Relaxed structures from a DFT study of an O vacancy near the interface of Hf0.5Zr0.5O2/SiO2 on Si(001)

They can include metastable forms and reference structures, such as a clean host or a free molecule. Learned potentials proposed many of the starting structures, and made any amorphous part.

A periodic cell (H4Hf17O129Si122Zr16, charge +2), relaxed in r2SCAN:
288
Lattice="10.8885 0 0 0 10.8885 0 1.0861 -0.355 38.0228" pbc="T T T"
O 2.923 2.72 0.111
O 8.432 8.14 0.177
Si 4.101 3.848 0.296
Si 9.596 9.279 0.281
Si 2.088 7.05 0.375
Si 4.181 9.384 0.412
Si 1.671 1.727 0.463
Si 7.583 1.809 0.6
Si 9.265 3.581 0.636
Si 7.332 7.005 0.59
Si 2.915 0.045 1.629
Si 0.342 8.145 1.57
Si 8.579 0.028 1.716
Si 5.749 2.793 1.672
Si 3.106 5.464 1.721
Si 5.714 8.216 1.759
Si 0.185 2.774 1.886
Si 8.422 5.394 1.851
Si 4.351 1.384 2.994
Si 9.887 6.805 3.041
Si 1.621 9.536 3.023
Si 1.643 4.171 3.093
Si 4.422 6.811 3.134
Si 7.123 9.59 3.059
Si 9.862 1.3 3.214
Si 7.005 4.115 3.181
Si 5.715 0.04 4.4
Si 3.006 2.746 4.392
Si 2.998 8.193 4.405
Si 8.483 8.179 4.388
Si 8.424 2.712 4.459
Si 0.307 5.499 4.476
Si 5.719 5.478 4.549
Si 0.334 10.841 4.511
Si 1.68 1.382 5.804
Si 7.056 1.376 5.804
Si 4.325 4.092 5.818
Si 9.807 4.101 5.793
Si 7.131 6.849 5.819
Si 1.653 6.859 5.812
Si 9.809 9.509 5.816
Si 4.366 9.553 5.778
Si 8.434 0.008 7.134
Si 0.285 2.736 7.15
Si 3.024 0.027 7.173
Si 5.707 2.742 7.156
Si 2.987 5.48 7.158
Si 8.463 5.461 7.178
Si 0.278 8.17 7.183
Si 5.735 8.202 7.156
Si 4.381 1.392 8.539
Si 9.785 1.373 8.496
Si 1.629 4.126 8.51
Si 7.066 4.097 8.514
Si 4.365 6.822 8.513
Si 1.638 9.543 8.516
Si 7.096 9.56 8.523
Si 9.811 6.82 8.553
Si 11.122 -0.01 9.849
Si 5.757 0.038 9.884
Si 8.41 2.72 9.868
Si 3.019 2.795 9.854
Si 5.715 5.458 9.882
Si 11.161 5.454 9.9
Si 3.014 8.191 9.873
Si 8.433 8.191 9.895
Si 1.623 1.394 11.093
Si 9.742 4.1 11.21
Si 1.643 6.834 11.235
Si 7.05 6.834 11.24
Si 4.412 9.552 11.212
Si 7.087 1.373 11.304
Si 4.378 4.117 11.291
Si 9.767 9.551 11.288
Si 3.026 0.099 12.423
Si 11.114 2.669 12.447
Si 3.02 5.525 12.62
Si 8.399 5.48 12.591
Si 5.733 8.198 12.644
Si 11.166 8.185 12.6
Si 8.385 -0.024 12.715
Si 5.735 2.74 12.677
Si 1.577 4.055 13.725
Si 1.722 9.622 13.767
Si 9.836 1.345 13.947
Si 4.336 1.325 13.955
Si 7.067 4.143 14.04
Si 9.784 6.832 13.958
Si 4.301 6.937 14.058
Si 7.045 9.502 14.169
Si 2.668 2.526 15.073
Si 10.992 5.198 15.094
Si 0.606 0.201 15.179
Si 8.782 2.998 15.199
Si 3.325 8.784 15.244
Si 5.896 5.785 15.318
Si 5.141 10.412 15.27
Si 8.272 7.867 15.467
O 1.62 1.4 15.643
O 9.903 4.099 15.725
O 7.102 6.779 15.802
H 0.899 5.823 16.176
O 3.09 3.355 16.415
O 8.201 2.233 16.53
O 11.234 10.259 16.581
H 5.42 -0.047 16.672
O 5.136 5.426 16.724
O 2.526 8.65 16.714
O 8.932 8.146 16.964
Si 1.313 9.363 17.54
Si 2.602 3.406 17.948
O 6.484 3.581 17.949
Si 7.87 2.752 18.014
O 10.034 5.942 17.979
O 1.075 3.993 18.085
Si 5.308 4.674 18.124
Si 9.804 7.534 18.186
O 11.246 8.262 18.256
O 2.68 1.925 18.575
O 9.224 3.506 18.555
Si 10.509 4.526 18.615
O 3.825 4.237 18.654
O 1.985 10.264 18.717
O 7.475 1.525 18.97
O 5.909 5.611 19.317
Si 2.059 0.781 19.501
O 9.016 7.744 19.635
O 11.438 1.289 19.877
O 6.643 10.112 19.981
Si 7.521 0.579 20.25
O 10.738 4.803 20.202
O 9.106 0.264 20.487
Si 6.321 5.225 20.824
O 2.909 0.626 20.876
Si 10.384 1.051 21.044
O 7.784 4.629 21.154
Si 9.181 8.022 21.218
Hf 5.962 8.824 21.272
O 5.254 4.167 21.482
O 6.273 6.691 21.548
O 7.048 1.26 21.638
O 10.331 9.013 21.595
O 3.237 5.776 21.734
Zr 9.716 4.511 21.781
O 10.013 2.436 21.895
O 4.117 8.268 21.988
O 7.812 8.58 22.017
O 9.34 6.641 22.124
O 2.788 3.184 22.205
Si 3.863 4.374 22.24
O 1.515 7.702 22.192
O 11.068 0.334 22.343
Si 2.982 7.199 22.428
O 5.415 10.278 22.572
Hf 3.075 1.079 22.766
Zr 11.545 9.261 23.128
O 11.261 4.834 23.179
Zr 7.539 6.637 23.32
O 2.554 10.004 23.31
Hf 6.545 0.895 23.506
O 4.846 1.961 23.558
O 1.559 1.861 23.804
Hf 10.397 1.597 23.924
O 3.819 4.577 23.919
O 6.414 5.023 23.901
O 8.373 2.008 24.024
O 8.816 4.897 23.974
O 3.288 7.195 24.108
O 5.838 7.614 24.124
Zr 4.419 9.21 24.121
Hf 1.8 3.867 24.209
O 11.424 7.868 24.717
O 10.566 -0.206 24.77
Zr 10.378 6.058 24.757
O 8.658 7.482 24.821
O 6.207 10.194 24.896
Hf 4.989 5.956 25.048
O 3.675 0.377 25.099
Zr 7.495 3.647 25.068
O 10.922 3.111 25.297
O 1.33 5.507 25.519
O 6.527 1.724 25.552
Zr 4.481 2.273 25.7
O 2.639 3.062 25.979
O 5.546 4.064 26.042
Hf 2.091 7.355 26.044
O 3.648 8.8 26.056
O 6.631 6.332 26.415
O 3.705 6.078 26.599
O 8.583 9.782 26.57
Zr 6.803 -0.172 26.746
O 9.703 6.029 26.66
Hf 8.247 7.62 26.801
Hf 10.485 10.486 26.788
O 1.392 0.825 26.912
O 1.207 9.158 26.913
Zr 2.99 10.532 26.902
O 7.938 3.788 27.001
O 9.866 1.498 27.131
Hf 0.859 2.768 27.174
O 4.646 0.981 27.387
O 6.443 8.884 27.602
Zr 6.429 4.964 27.962
O 1.773 6.878 28.118
O 9.904 7.955 28.096
O 7.214 1.172 28.252
O 10.328 3.963 28.28
O 2.148 3.825 28.413
Hf 8.815 2.553 28.452
O 4.804 3.756 28.588
Zr 3.297 5.517 28.561
O 7.96 6.211 28.648
Hf 9.881 5.911 28.801
O 5.127 6.494 28.945
O 2.769 9.688 28.879
O 10.569 10.348 28.947
Zr 11.67 8.548 29.004
Zr 5.517 1.907 29.239
O 0.841 1.875 29.422
Hf 5.673 8.431 29.39
O 7.214 3.467 29.494
O 5.296 10.531 29.733
O 3.618 1.519 29.948
Hf 2.265 2.975 30.244
O 10.895 7.057 30.282
O 9.212 1.907 30.371
O 2.798 5.185 30.505
O 7.272 8.358 30.472
Zr 10.787 0.508 30.635
Hf 3.451 10.402 30.553
O 9.434 4.686 30.825
O 1.069 9.374 30.947
O 4.337 8.532 30.972
O 5.751 2.548 31.331
Zr 7.823 3.19 31.482
O 1.861 0.89 31.72
O 0.911 3.66 31.699
Si 10.447 4.493 32.039
O 3.409 3.41 32.144
Si 7.353 8.398 32.055
O 9.65 -0.186 32.202
O 7.096 4.946 32.232
Hf 11.334 7.887 32.183
O 2.378 7.225 32.418
Zr 2.285 5.117 32.506
Si 4.751 2.643 32.616
O 8.499 7.328 32.559
O 7.744 1.61 32.672
O 11.132 5.824 32.691
O 7.22 9.852 32.665
O 6.136 7.426 32.812
O 3.129 9.878 32.823
Si 8.307 0.158 33.046
O 4.195 1.147 32.957
Hf 4.04 8.151 33.004
Si 2.683 0.539 33.095
Si 7.344 6.217 33.12
O 9.714 3.621 33.212
O 5.388 3.36 33.919
O 11.048 8.795 33.898
O 1.906 0.752 34.45
O 2.794 5.256 34.388
O 8.338 0.101 34.665
O 7.549 5.895 34.651
O 3.757 7.575 34.842
Si 10.052 3.436 34.871
O 11.585 2.884 35.126
O 3.513 2.518 35.407
O 8.819 2.553 35.368
O 9.477 7.468 35.444
Si 10.92 8.208 35.418
Si 5.138 2.821 35.465
O 9.882 4.917 35.471
Si 2.699 6.479 35.47
O 1.214 7.106 35.488
O 6.244 1.602 35.551
Si 1.997 1.933 35.584
Si 7.849 1.277 35.682
Si 8.76 6.064 35.739
O 5.481 3.825 36.692
O 11.037 9.219 36.688
O 1.908 1.257 37.036
O 2.935 5.92 36.955
O 8.19 0.816 37.168
O 8.026 5.966 37.154
H 5.909 9.604 37.218
H 10.844 3.618 37.321
O 4.189 7.891 37.924

A periodic cell (H4Hf17O129Si122Zr16, charge +2), relaxed in r2SCAN:
288
Lattice="10.8885 0 0 0 10.8885 0 1.0861 -0.355 38.0228" pbc="T T T"
O 2.868 2.753 0.195
O 8.375 8.168 0.245
Si 9.541 9.297 0.246
Si 4.053 3.873 0.262
Si 2.049 7.042 0.343
Si 1.598 1.757 0.401
Si 4.138 9.408 0.387
Si 7.543 1.829 0.528
Si 7.265 7.007 0.476
Si 9.222 3.614 0.58
Si 2.858 0.071 1.605
Si 0.296 8.152 1.559
Si 8.525 0.055 1.702
Si 5.709 2.803 1.655
Si 3.065 5.476 1.736
Si 5.674 8.224 1.731
Si 8.353 5.407 1.803
Si 0.121 2.795 1.865
Si 4.303 1.397 2.96
Si 9.826 6.812 2.995
Si 1.571 9.551 2.994
Si 7.077 9.599 3.024
Si 1.593 4.176 3.066
Si 4.382 6.833 3.114
Si 9.807 1.323 3.193
Si 6.959 4.13 3.151
Si 5.667 0.049 4.384
Si 2.962 2.753 4.387
Si 2.951 8.213 4.4
Si 8.438 8.188 4.375
Si 0.285 -0.033 4.496
Si 8.376 2.733 4.458
Si 0.246 5.505 4.458
Si 5.674 5.489 4.539
Si 1.633 1.388 5.789
Si 7.009 1.382 5.786
Si 4.283 4.101 5.802
Si 9.764 4.112 5.784
Si 1.603 6.863 5.785
Si 7.088 6.856 5.802
Si 9.767 9.518 5.796
Si 4.324 9.567 5.763
Si 8.391 0.014 7.132
Si 2.981 0.035 7.175
Si 0.243 2.743 7.153
Si 5.664 2.749 7.157
Si 2.941 5.486 7.155
Si 8.419 5.47 7.181
Si 0.235 8.177 7.179
Si 5.693 8.209 7.155
Si 4.339 1.398 8.535
Si 9.743 1.377 8.489
Si 1.59 4.13 8.506
Si 7.027 4.101 8.511
Si 4.325 6.826 8.502
Si 9.77 6.827 8.547
Si 1.6 9.546 8.508
Si 7.055 9.562 8.517
Si 5.718 0.041 9.895
Si 11.082 -0.007 9.857
Si 8.372 2.721 9.882
Si 2.979 2.798 9.868
Si 5.675 5.461 9.892
Si 11.122 5.459 9.909
Si 2.976 8.195 9.882
Si 8.393 8.19 9.907
Si 1.586 1.391 11.097
Si 9.708 4.101 11.217
Si 1.609 6.836 11.235
Si 7.014 6.83 11.248
Si 4.38 9.546 11.215
Si 7.049 1.372 11.31
Si 4.342 4.118 11.297
Si 9.729 9.551 11.289
Si 2.989 0.096 12.446
Si 11.084 2.667 12.476
Si 2.985 5.529 12.637
Si 8.36 5.468 12.623
Si 11.13 8.181 12.614
Si 8.349 -0.029 12.731
Si 5.7 2.742 12.698
Si 5.703 8.197 12.67
Si 1.549 4.061 13.739
Si 1.69 9.609 13.773
Si 4.303 1.321 13.967
Si 9.805 1.33 13.954
Si 9.757 6.823 13.965
Si 7.031 4.129 14.069
Si 4.266 6.938 14.07
Si 7.02 9.496 14.188
Si 2.641 2.536 15.112
Si 10.967 5.196 15.129
Si 0.576 0.185 15.215
Si 8.748 2.966 15.251
Si 3.293 8.787 15.277
Si 5.12 10.421 15.294
Si 5.855 5.779 15.366
Si 8.265 7.857 15.507
O 1.581 1.401 15.615
O 9.872 4.086 15.691
O 7.078 6.776 15.771
H 0.879 5.826 16.196
O 3.066 3.348 16.437
O 8.197 2.183 16.56
O 11.223 10.242 16.595
H 5.411 -0.031 16.687
O 2.499 8.649 16.719
O 5.091 5.455 16.754
O 8.934 8.12 16.971
Si 1.3 9.361 17.595
O 6.495 3.611 17.839
Si 2.593 3.391 17.998
O 10.036 5.922 17.968
Si 7.854 2.75 18.056
O 1.069 3.991 18.078
Si 5.316 4.675 18.159
Si 9.794 7.506 18.232
O 11.236 8.242 18.253
O 9.231 3.494 18.517
O 2.674 1.899 18.578
O 3.835 4.216 18.66
Si 10.508 4.519 18.669
O 1.993 10.269 18.723
O 7.388 1.571 19.021
O 5.948 5.595 19.318
Si 2.082 0.773 19.57
O 8.992 7.736 19.634
O 0.575 1.275 19.914
O 6.643 10.11 19.989
O 10.749 4.8 20.224
Si 7.516 0.575 20.287
O 9.12 0.292 20.397
Si 6.388 5.234 20.845
O 2.956 0.602 20.902
Si 10.373 1.044 21.065
O 7.841 4.586 21.081
Si 9.207 8.028 21.231
Hf 5.998 8.843 21.344
O 5.304 4.182 21.472
O 6.377 6.712 21.525
O 10.412 8.979 21.507
O 7.098 1.221 21.693
O 3.277 5.766 21.697
O 10.023 2.436 21.889
Zr 9.735 4.496 21.852
O 4.148 8.254 21.921
O 7.878 8.634 22.049
O 9.347 6.638 22.104
O 2.871 3.152 22.195
Si 3.908 4.374 22.237
O 1.554 7.686 22.17
O 10.99 0.291 22.362
Si 3.024 7.19 22.404
O 5.394 10.311 22.608
Hf 3.164 1.06 22.828
Zr 0.682 9.23 23.127
O 11.315 4.816 23.172
O 2.564 9.982 23.301
Zr 7.599 6.679 23.38
Hf 6.587 0.875 23.588
O 4.911 1.979 23.615
O 1.587 1.827 23.757
O 3.848 4.603 23.895
O 6.475 5.045 23.857
Hf 10.427 1.558 23.972
O 8.411 1.997 24.032
O 8.869 4.89 23.957
O 3.343 7.204 24.078
O 5.879 7.641 24.086
Hf 1.852 3.836 24.212
Zr 4.431 9.214 24.156
O 11.477 7.832 24.699
Zr 10.432 6.027 24.8
O 10.608 10.644 24.783
O 8.73 7.473 24.857
O 6.244 10.168 24.929
Hf 5.039 5.948 25.024
O 3.712 0.351 25.08
Zr 7.52 3.636 25.071
O 10.979 3.093 25.29
O 1.399 5.477 25.511
O 6.584 1.697 25.592
Zr 4.543 2.242 25.787
O 2.691 3.022 25.954
O 5.59 4.05 25.965
Hf 2.152 7.325 26.046
O 3.702 8.775 26.065
O 6.695 6.294 26.376
O 3.773 6.044 26.564
O 8.618 9.741 26.596
O 9.782 5.997 26.678
Hf 10.514 10.457 26.826
Zr 6.82 10.636 26.819
O 1.437 0.794 26.901
Hf 8.295 7.585 26.866
O 1.246 9.124 26.905
Zr 3.012 10.487 26.932
O 7.98 3.76 26.985
O 9.903 1.48 27.109
Hf 0.897 2.732 27.194
O 4.693 0.889 27.398
O 6.504 8.809 27.661
Zr 6.477 4.941 27.953
O 1.89 6.872 28.078
O 9.946 7.908 28.141
O 7.265 1.13 28.258
O 10.372 3.927 28.272
O 2.206 3.767 28.393
Hf 8.854 2.52 28.463
O 4.871 3.654 28.467
Zr 3.343 5.468 28.546
O 8.011 6.168 28.619
Hf 9.947 5.863 28.847
O 5.179 6.416 28.94
O 2.809 9.669 28.892
O 10.589 10.323 28.929
Zr 0.839 8.509 29.017
Zr 5.567 1.868 29.26
O 0.863 1.85 29.394
O 7.247 3.439 29.489
Hf 5.729 8.354 29.494
O 5.367 10.5 29.749
O 3.67 1.499 29.959
O 11.145 6.92 30.199
Hf 2.285 2.934 30.259
O 9.24 1.894 30.367
O 2.881 5.089 30.464
O 7.315 8.157 30.495
Zr 10.819 0.48 30.648
Hf 3.529 10.365 30.574
O 9.461 4.708 30.783
O 1.027 9.397 30.928
O 4.385 8.526 31.03
O 5.743 2.566 31.323
Zr 7.836 3.172 31.5
O 1.873 0.952 31.698
O 0.933 3.7 31.663
Si 10.468 4.527 32.007
O 9.32 7.925 32.127
Si 7.744 8.152 32.068
O 3.391 3.384 32.192
O 7.137 4.877 32.245
Hf 11.238 7.918 32.175
O 9.741 -0.047 32.296
O 2.37 7.177 32.338
Zr 2.33 5.149 32.481
O 7.661 1.523 32.641
Si 4.755 2.646 32.608
O 7.365 9.655 32.631
O 11.147 5.814 32.719
O 3.11 9.909 32.764
Si 8.288 0.078 33.004
O 4.212 1.163 33.015
Si 6.776 6.238 33.036
O 5.165 6.499 33.047
Si 2.689 0.549 33.063
O 9.712 3.581 33.138
Hf 3.926 8.044 33.068
O 5.381 3.374 33.926
O 11.323 8.73 34.013
O 1.893 0.817 34.415
O 2.574 5.26 34.452
O 7.366 6.034 34.557
O 8.253 0.072 34.655
Si 9.976 3.468 34.785
O 3.382 7.716 34.967
O 11.505 2.93 35.158
O 8.778 2.553 35.34
Si 5.099 2.843 35.437
O 9.714 4.947 35.37
O 9.376 7.552 35.386
Si 10.885 8.17 35.44
Si 1.943 1.995 35.523
O 3.473 2.575 35.468
Si 2.499 6.473 35.514
Si 7.802 1.278 35.613
O 6.192 1.623 35.605
Si 8.614 6.14 35.552
O 11.871 6.955 35.853
O 5.441 3.84 36.703
O 10.95 9.254 36.702
O 1.847 1.315 37.009
O 2.933 5.876 36.983
O 8.149 0.831 37.135
O 7.965 6.033 37.054
H 5.863 9.623 37.198
H 10.824 3.709 37.297
O 4.147 7.902 37.981

A periodic cell (H4Hf17O129Si122Zr16, charge +1, net moment 1 μB), relaxed in r2SCAN:
288
Lattice="10.8885 0 0 0 10.8885 0 1.0861 -0.355 38.0228" pbc="T T T"
O 2.87 2.744 0.17
O 8.371 8.163 0.221
Si 4.053 3.867 0.276
Si 9.538 9.293 0.26
Si 1.6 1.753 0.412
Si 2.044 7.042 0.362
Si 4.132 9.402 0.401
Si 7.539 1.824 0.544
Si 7.262 7.007 0.487
Si 9.215 3.607 0.593
Si 2.852 0.066 1.607
Si 0.291 8.149 1.557
Si 8.525 0.048 1.702
Si 5.705 2.799 1.654
Si 3.063 5.471 1.733
Si 5.672 8.219 1.733
Si 8.347 5.407 1.803
Si 0.122 2.79 1.864
Si 4.299 1.392 2.966
Si 9.822 6.809 3.002
Si 1.567 9.546 2.999
Si 7.074 9.596 3.031
Si 1.591 4.173 3.073
Si 4.38 6.827 3.12
Si 9.807 1.318 3.195
Si 6.955 4.126 3.155
Si 5.663 0.044 4.383
Si 2.959 2.75 4.384
Si 2.949 8.207 4.396
Si 8.435 8.186 4.373
Si 0.283 -0.036 4.495
Si 8.374 2.728 4.451
Si 0.245 5.503 4.456
Si 5.673 5.486 4.539
Si 1.632 1.385 5.791
Si 7.007 1.379 5.786
Si 4.28 4.098 5.804
Si 9.761 4.107 5.784
Si 1.601 6.861 5.788
Si 7.087 6.854 5.805
Si 9.764 9.515 5.799
Si 4.32 9.561 5.765
Si 8.388 0.011 7.127
Si 0.241 2.74 7.147
Si 2.938 5.484 7.15
Si 2.979 0.032 7.17
Si 5.662 2.746 7.152
Si 8.418 5.466 7.177
Si 0.233 8.174 7.175
Si 5.691 8.206 7.151
Si 4.338 1.395 8.534
Si 9.741 1.374 8.488
Si 1.587 4.128 8.504
Si 7.025 4.098 8.509
Si 4.322 6.823 8.502
Si 9.769 6.823 8.547
Si 1.597 9.543 8.508
Si 7.054 9.56 8.516
Si 11.08 -0.009 9.85
Si 5.716 0.039 9.888
Si 8.371 2.719 9.873
Si 2.978 2.796 9.859
Si 5.673 5.459 9.883
Si 11.12 5.455 9.904
Si 2.974 8.192 9.875
Si 8.392 8.189 9.9
Si 1.584 1.39 11.093
Si 9.706 4.097 11.214
Si 1.607 6.833 11.233
Si 7.012 6.827 11.244
Si 4.377 9.546 11.213
Si 7.048 1.371 11.306
Si 4.341 4.116 11.293
Si 9.729 9.549 11.286
Si 2.987 0.094 12.432
Si 11.082 2.665 12.464
Si 2.984 5.526 12.629
Si 8.359 5.467 12.61
Si 11.13 8.181 12.605
Si 8.349 -0.029 12.722
Si 5.699 2.74 12.688
Si 5.701 8.194 12.658
Si 1.549 4.054 13.735
Si 1.688 9.613 13.77
Si 4.301 1.32 13.958
Si 9.803 1.332 13.952
Si 9.754 6.823 13.958
Si 7.03 4.129 14.063
Si 4.269 6.934 14.067
Si 7.019 9.494 14.18
Si 2.642 2.529 15.098
Si 10.962 5.193 15.11
Si 0.575 0.188 15.2
Si 8.747 2.97 15.234
Si 5.858 5.779 15.35
Si 3.294 8.784 15.26
Si 5.115 10.414 15.277
Si 8.26 7.856 15.491
O 1.583 1.399 15.623
O 9.869 4.088 15.697
O 7.076 6.775 15.78
H 0.872 5.822 16.183
O 3.071 3.341 16.431
O 8.197 2.19 16.554
O 11.22 10.249 16.591
H 5.399 -0.039 16.674
O 5.098 5.446 16.746
O 2.501 8.653 16.714
O 8.93 8.12 16.965
Si 1.299 9.365 17.578
O 6.494 3.603 17.863
Si 7.859 2.748 18.046
Si 2.596 3.39 17.985
O 10.038 5.925 17.976
O 1.072 3.989 18.079
Si 5.315 4.675 18.149
Si 9.794 7.512 18.217
O 11.236 8.248 18.25
O 9.232 3.495 18.524
O 2.677 1.903 18.584
O 3.834 4.218 18.657
Si 10.511 4.518 18.659
O 1.988 10.268 18.721
O 7.407 1.563 19.016
O 5.94 5.597 19.317
Si 2.079 0.771 19.56
O 8.997 7.741 19.632
O 0.574 1.276 19.915
O 6.645 10.111 19.992
O 10.75 4.793 20.221
Si 7.519 0.577 20.284
O 9.12 0.283 20.416
Si 6.383 5.232 20.838
O 2.949 0.601 20.901
Si 10.377 1.043 21.067
O 7.837 4.589 21.088
Si 9.207 8.026 21.226
Hf 5.998 8.839 21.337
O 5.301 4.181 21.473
O 6.369 6.709 21.526
O 10.406 8.98 21.522
O 7.093 1.225 21.689
O 3.275 5.767 21.7
Zr 9.736 4.496 21.841
O 10.024 2.433 21.896
O 4.147 8.255 21.927
O 7.874 8.626 22.046
O 9.348 6.636 22.103
O 2.866 3.153 22.196
Si 3.905 4.374 22.236
O 1.553 7.687 22.174
O 11.002 0.293 22.364
Si 3.023 7.191 22.407
O 5.399 10.306 22.606
Hf 3.159 1.06 22.821
Zr 0.682 9.232 23.131
O 11.312 4.814 23.174
O 2.566 9.982 23.304
Zr 7.597 6.672 23.373
Hf 6.585 0.875 23.583
O 4.907 1.975 23.611
O 1.589 1.827 23.762
O 3.847 4.602 23.896
O 6.472 5.042 23.859
Hf 10.427 1.56 23.972
O 8.41 1.995 24.034
O 8.867 4.889 23.96
O 3.342 7.203 24.08
O 5.879 7.637 24.089
Hf 1.85 3.836 24.214
Zr 4.433 9.213 24.155
O 11.475 7.833 24.702
Zr 10.429 6.028 24.798
O 10.607 10.645 24.785
O 8.725 7.471 24.855
O 6.245 10.167 24.928
Hf 5.039 5.947 25.026
O 3.714 0.349 25.085
Zr 7.519 3.635 25.072
O 10.978 3.091 25.293
O 1.396 5.478 25.511
O 6.582 1.696 25.59
Zr 4.54 2.238 25.785
O 2.69 3.022 25.956
O 5.589 4.048 25.968
Hf 2.152 7.324 26.047
O 3.702 8.774 26.066
O 6.693 6.295 26.38
O 3.771 6.042 26.564
O 8.618 9.74 26.597
O 9.781 5.998 26.677
Zr 6.819 -0.251 26.819
Hf 10.514 10.456 26.83
O 1.437 0.793 26.902
Hf 8.295 7.584 26.866
O 1.247 9.125 26.907
Zr 3.012 10.486 26.936
O 7.979 3.761 26.986
O 9.903 1.479 27.113
Hf 0.898 2.731 27.199
O 4.694 0.89 27.399
O 6.499 8.814 27.662
Zr 6.477 4.941 27.957
O 1.893 6.875 28.079
O 9.946 7.909 28.141
O 7.265 1.132 28.258
O 10.372 3.929 28.271
O 2.205 3.77 28.395
Hf 8.854 2.522 28.466
O 4.871 3.659 28.473
Zr 3.344 5.469 28.551
O 8.011 6.169 28.619
Hf 9.948 5.865 28.851
O 5.179 6.42 28.94
O 2.811 9.672 28.895
O 10.59 10.323 28.931
Zr 0.839 8.509 29.022
Zr 5.567 1.869 29.267
O 0.864 1.852 29.393
O 7.249 3.44 29.491
Hf 5.723 8.359 29.497
O 5.367 10.509 29.756
O 3.667 1.503 29.956
O 11.15 6.918 30.195
Hf 2.284 2.939 30.263
O 9.243 1.896 30.366
O 2.881 5.089 30.465
O 7.306 8.156 30.496
Hf 3.527 10.37 30.581
Zr 10.819 0.481 30.652
O 9.463 4.712 30.781
O 1.027 9.398 30.93
O 4.38 8.532 31.029
O 5.74 2.573 31.324
Zr 7.835 3.176 31.506
O 1.873 0.953 31.697
O 0.931 3.701 31.665
Si 10.466 4.529 32.009
O 9.325 7.93 32.103
Si 7.748 8.152 32.067
O 3.389 3.385 32.193
O 7.134 4.882 32.24
Hf 11.242 7.923 32.188
O 9.742 -0.043 32.296
O 2.372 7.177 32.336
Zr 2.328 5.149 32.492
O 7.658 1.52 32.628
Si 4.754 2.648 32.614
O 7.37 9.655 32.629
O 11.146 5.817 32.718
O 3.104 9.91 32.764
Si 8.288 0.08 33.008
O 4.211 1.159 33.002
Si 6.781 6.241 33.041
O 5.171 6.51 33.044
Si 2.686 0.552 33.066
O 9.706 3.584 33.135
Hf 3.922 8.046 33.079
O 5.381 3.373 33.929
O 11.313 8.736 34.015
O 1.889 0.819 34.413
O 2.579 5.267 34.452
O 7.366 6.031 34.557
O 8.249 0.077 34.653
Si 9.973 3.469 34.79
O 3.375 7.718 34.966
O 11.504 2.93 35.147
O 8.771 2.553 35.328
Si 5.097 2.844 35.449
O 9.712 4.95 35.364
O 9.369 7.553 35.37
Si 10.876 8.175 35.449
Si 1.941 1.994 35.532
O 3.47 2.576 35.451
Si 2.495 6.475 35.528
Si 7.799 1.279 35.624
O 6.19 1.62 35.598
Si 8.61 6.142 35.563
O 11.862 6.95 35.834
O 5.44 3.84 36.706
O 10.949 9.251 36.705
O 1.848 1.312 37.008
O 2.923 5.881 36.989
O 8.154 0.834 37.136
O 7.961 6.033 37.056
H 5.858 9.618 37.21
H 10.804 3.688 37.299
O 4.143 7.898 37.975
